Relaxed surfaces of BaCaAl8 (P4/mmm)

Miller indices refer to the conventional cell with roughly a = 4.5 Å, c = 11.2 Å. A slab's termination, or an adsorbate's site, needn't be the most stable one. Unless it was free, the lattice is the bulk crystal's, which may come from another functional.

A (112) slab (32 Al, 4 Ba and 4 Ca atoms), relaxed in r2SCAN:
40
Lattice="6.2912 0 0 0 12.9071 0 0 0 25.3666" pbc="T T F"
Al 0 6.664 7.924
Al 0 0.379 8.154
Ba 3.146 8.097 8.205
Al 1.771 4.784 8.593
Al 4.52 4.784 8.593
Al 1.753 11.417 8.639
Al 4.538 11.417 8.639
Ca 3.146 1.658 8.77
Al 0 9.369 8.84
Al 0 2.841 9.005
Al 3.146 5.541 10.742
Al 3.146 12.051 10.834
Al 1.467 9.988 11.164
Al 4.824 9.988 11.164
Al 1.486 3.453 11.279
Al 4.805 3.453 11.279
Ba 0 6.758 11.297
Ca 0 0.32 11.364
Al 3.146 8.016 11.838
Al 3.146 1.476 11.987
Al 0 10.54 13.38
Al 0 3.999 13.529
Ca 3.146 11.695 14.003
Ba 3.146 5.257 14.069
Al 1.659 8.562 14.087
Al 4.632 8.562 14.087
Al 1.679 2.027 14.203
Al 4.613 2.027 14.203
Al 0 12.871 14.533
Al 0 6.474 14.624
Al 3.146 9.175 16.362
Al 3.146 2.646 16.527
Ca 0 10.357 16.597
Al 1.392 0.598 16.728
Al 4.899 0.598 16.728
Al 1.375 7.231 16.773
Al 4.917 7.231 16.773
Ba 0 3.918 17.162
Al 3.146 11.636 17.213
Al 3.146 5.351 17.442

A (100) slab (24 Al, 3 Ba and 3 Ca atoms), relaxed in r2SCAN with the first 10 atoms held:
30
Lattice="4.4486 0 0 0 11.2701 0 0 0 26.9214" pbc="T T F"
Ba 0 0 12.349
Al 2.224 2.878 12.349
Al 0 4.357 12.349
Al 0 6.913 12.349
Al 2.224 8.392 12.349
Al 2.224 1.361 14.573
Al 0 2.878 14.573
Ca 2.224 5.635 14.573
Al 0 8.392 14.573
Al 2.224 9.909 14.573
Ba 0 0 7.729
Al 0 4.338 7.841
Al 0 6.932 7.841
Al 2.224 2.96 8.05
Al 2.224 8.31 8.05
Al 2.224 1.329 10.088
Al 0 2.907 10.102
Al 0 8.363 10.102
Al 2.224 9.941 10.088
Ca 2.224 5.635 10.17
Al 2.224 2.813 16.827
Al 0 4.348 16.797
Al 0 6.922 16.797
Al 2.224 8.457 16.827
Ba 0 0 16.852
Ca 2.224 5.635 18.808
Al 0 2.874 18.987
Al 0 8.396 18.987
Al 2.224 1.404 19.173
Al 2.224 9.866 19.173

A (101) slab (24 Al, 3 Ba and 3 Ca atoms), relaxed in r2SCAN:
30
Lattice="4.4486 0 0 0 12.1163 0 0 0 27.275" pbc="T T F"
Al 0 3.224 8.108
Al 0 5.993 8.09
Al 2.224 1.848 8.353
Al 2.224 7.441 8.499
Ba 0 10.729 9.174
Ca 2.224 4.599 9.935
Al 0 6.955 10.593
Al 2.224 1.005 10.813
Al 0 2.496 10.793
Al 2.224 8.454 10.923
Al 2.224 10.847 12.01
Al 0 4.777 12.231
Al 0 0.276 12.43
Al 2.224 6.259 12.651
Ca 2.224 2.792 13.638
Ba 0 8.85 13.638
Al 2.224 11.44 14.624
Al 0 5.307 14.845
Al 0 0.806 15.044
Al 2.224 6.852 15.265
Al 2.224 9.245 16.352
Al 0 3.087 16.482
Al 2.224 4.578 16.462
Al 0 10.744 16.682
Ca 2.224 0.984 17.341
Ba 0 6.97 18.101
Al 2.224 10.258 18.776
Al 2.224 3.735 18.922
Al 0 2.359 19.167
Al 0 11.707 19.185

A (113) slab (80 Al, 10 Ba and 10 Ca atoms), relaxed in r2SCAN with the first 38 atoms held:
100
Lattice="12.5824 0 0 3.1456 14.6992 0 0 0 27.8588" pbc="T T F"
Al 6.291 9.617 11.85
Al 12.582 9.617 11.85
Al 4.718 7.444 12.082
Al 7.864 7.444 12.082
Al 11.01 7.444 12.082
Al 14.155 7.444 12.082
Al 6.291 5.3 12.338
Al 12.582 5.3 12.338
Ba 3.146 10.66 12.724
Ba 9.437 10.66 12.724
Al 3.146 1.321 13.109
Al 9.437 1.321 13.109
Al 4.718 13.877 13.365
Al 7.864 13.877 13.365
Al 11.01 13.877 13.365
Al 14.155 13.877 13.365
Al 6.291 11.704 13.597
Al 12.582 11.704 13.597
Ca 6.291 2.301 13.929
Ca 12.582 2.301 13.929
Al 3.146 7.597 14.262
Al 9.437 7.597 14.262
Al 1.573 5.425 14.494
Al 4.718 5.425 14.494
Al 7.864 5.425 14.494
Al 11.01 5.425 14.494
Al 3.146 3.281 14.75
Al 9.437 3.281 14.75
Ba 6.291 8.641 15.135
Ba 12.582 8.641 15.135
Al 3.146 14.001 15.521
Al 9.437 14.001 15.521
Al 4.718 11.857 15.777
Al 7.864 11.857 15.777
Al 11.01 11.857 15.777
Al 14.155 11.857 15.777
Al 3.146 9.684 16.009
Al 9.437 9.684 16.009
Ba 0.116 0.084 7.781
Al 11.749 3.447 7.997
Al 3.259 0.981 8.514
Al 9.608 4.811 8.544
Al 3.312 5.133 8.492
Al 4.869 3.076 8.625
Al 7.583 3.088 8.612
Al 1.672 3.145 8.701
Al 9.862 1.943 8.93
Ca 6.313 6.149 9.277
Ca 12.704 6.246 9.276
Al 3.173 11.36 9.254
Al 9.483 11.249 9.413
Al 11.204 9.233 9.631
Al 4.924 9.33 9.633
Al 7.742 9.227 9.662
Al 14.017 9.332 9.67
Al 9.485 7.178 9.79
Al 3.195 7.341 9.784
Ba 6.356 12.563 10.009
Ba 12.605 12.631 10.062
Al 12.442 3.264 10.681
Al 7.941 1.166 10.818
Al 1.661 1.149 10.852
Al 4.661 1.113 10.882
Al 6.261 3.241 10.885
Al 9.499 13.688 10.974
Al 11.112 1.007 11.094
Al 3.247 13.578 11.051
Ca 3.143 4.267 11.618
Ca 9.399 4.289 11.681
Ca 3.148 0.335 16.241
Ca 9.474 0.313 16.178
Al 7.761 3.595 16.765
Al 6.19 5.723 16.807
Al 12.521 5.613 16.885
Al 12.613 1.361 16.974
Al 10.932 3.436 17.041
Al 1.63 3.489 16.977
Al 4.63 3.453 17.007
Al 6.432 1.338 17.178
Ba 9.414 6.67 17.797
Ba 3.081 6.739 17.85
Al 6.242 11.961 18.075
Al 12.534 12.123 18.069
Al 4.513 9.971 18.226
Al 8.002 9.969 18.189
Al 10.815 10.068 18.228
Al 14.277 10.075 18.197
Al 12.536 8.052 18.446
Al 6.264 7.942 18.604
Ca 9.315 13.055 18.583
Ca 3.124 13.152 18.582
Al 9.012 2.659 18.929
Al 1.422 1.526 19.234
Al 4.619 1.457 19.158
Al 11.29 1.514 19.247
Al 3.032 3.621 19.345
Al 12.411 14.49 19.315
Al 6.125 14.168 19.366
Al 7.124 1.155 19.862
Ba 6.175 4.518 20.078
